Relaxed structures from a DFT study of a free-standing (001) film of 6 cation layers cut from monoclinic (P21/c) Hf0.5Zr0.5O2; Hf and Zr in alternate planes, with 1 HCl taken up on each face per 27 Å² cell

They can include metastable forms, forms that only their symmetry keeps from distorting, and reference structures, such as a clean host or a free molecule. Many lattices were held, and may come from another functional. Learned potentials proposed many of the starting structures, and made any amorphous part.

A film (2 Cl, 2 H, 6 Hf, 24 O and 6 Zr atoms), relaxed in r2SCAN+rVV10:
40
Lattice="5.1087 0 0 0 5.2076 0 0 0 31.5" pbc="T T F"
Cl 3.522 4.123 7.018
H 4.276 1.514 7.102
O 4.253 1.495 8.063
O 1.089 4.491 8.857
Hf 2.866 0.187 9.035
Zr 0.117 2.883 9.347
O 1.79 1.805 9.598
O 3.569 3.926 10.294
O 4.047 1.231 10.58
O 0.733 3.348 11.377
Hf 2.543 2.383 11.552
Zr 4.769 5.001 11.957
O 1.429 0.785 12.186
O 3.176 3.868 12.93
O 3.679 1.355 13.154
O 0.352 4.441 13.942
Hf 2.136 0.214 14.14
Zr 4.355 2.821 14.553
O 1.018 1.812 14.776
O 2.769 3.951 15.537
O 3.274 1.258 15.742
O 5.054 3.379 16.53
Hf 1.722 2.39 16.73
Zr 3.948 5.003 17.145
O 0.623 0.779 17.351
O 2.361 3.866 18.129
O 2.865 1.354 18.348
O 4.643 4.454 19.117
Hf 1.317 0.21 19.327
Zr 3.523 2.841 19.731
O 0.241 1.865 19.88
O 1.985 3.981 20.711
O 2.493 1.27 21.002
O 4.285 3.411 21.682
Hf 0.848 2.351 21.858
Zr 3.242 5.031 22.32
O 5.028 0.725 22.421
O 1.895 3.508 23.223
H 1.981 3.307 24.161
Cl 2.698 0.845 24.482

A film (2 Cl, 2 H, 6 Hf, 24 O and 6 Zr atoms), relaxed in r2SCAN+rVV10:
40
Lattice="5.1087 0 0 0 5.2076 0 0 0 31.2" pbc="T T F"
Cl 3.628 3.788 6.986
H 0.074 0.519 7.714
O 4.507 1.229 7.799
O 1.123 4.484 8.516
Hf 2.91 0.18 8.776
Zr 0.106 2.855 9.022
O 1.831 1.815 9.273
O 3.588 3.939 10.049
O 4.049 1.246 10.335
O 0.755 3.367 11.049
Hf 2.542 2.389 11.277
Zr 4.773 4.991 11.686
O 1.426 0.797 11.91
O 3.176 3.862 12.664
O 3.677 1.35 12.895
O 0.363 4.419 13.654
Hf 2.137 0.214 13.868
Zr 4.35 2.815 14.288
O 1.01 1.8 14.513
O 2.766 3.95 15.267
O 3.271 1.257 15.476
O 5.053 3.381 16.259
Hf 1.719 2.387 16.461
Zr 3.944 5.002 16.875
O 0.618 0.779 17.084
O 2.357 3.866 17.858
O 2.862 1.354 18.078
O 4.639 4.455 18.847
Hf 1.314 0.21 19.058
Zr 3.52 2.841 19.46
O 0.24 1.868 19.607
O 1.983 3.981 20.44
O 2.491 1.27 20.732
O 4.282 3.411 21.412
Hf 0.847 2.353 21.585
Zr 3.241 5.032 22.05
O 5.03 0.723 22.145
O 1.893 3.508 22.95
H 1.982 3.304 23.888
Cl 2.706 0.845 24.214

A film (2 Cl, 2 H, 6 Hf, 24 O and 6 Zr atoms), relaxed in r2SCAN+rVV10:
40
Lattice="5.1087 0 0 0 5.2076 0 0 0 31" pbc="T T F"
Cl 3.529 4.123 6.984
H 4.287 1.507 7.063
O 4.259 1.496 8.025
O 1.093 4.495 8.817
Hf 2.869 0.191 8.997
Zr 0.119 2.889 9.308
O 1.793 1.809 9.559
O 3.571 3.931 10.256
O 4.048 1.235 10.543
O 0.737 3.354 11.334
Hf 2.545 2.385 11.513
Zr 4.77 5.001 11.917
O 1.427 0.793 12.15
O 3.177 3.869 12.89
O 3.678 1.355 13.121
O 0.359 4.428 13.891
Hf 2.136 0.215 14.101
Zr 4.354 2.824 14.517
O 1.004 1.793 14.755
O 2.765 3.948 15.493
O 3.267 1.256 15.716
O 5.065 3.409 16.475
Hf 1.719 2.393 16.697
Zr 3.928 4.99 17.12
O 0.576 0.831 17.373
O 2.356 3.864 18.078
O 2.85 1.347 18.325
O 4.645 4.403 19.084
Hf 1.288 0.228 19.301
Zr 3.535 2.802 19.717
O 0.171 1.791 19.992
O 1.954 3.924 20.624
O 2.418 1.243 20.96
O 4.224 3.382 21.735
Hf 0.902 2.465 21.975
Zr 3.031 4.958 22.272
O 4.951 0.736 22.594
H 0.437 0.067 23.024
O 1.544 3.983 23.113
Cl 2.377 1.464 24.016
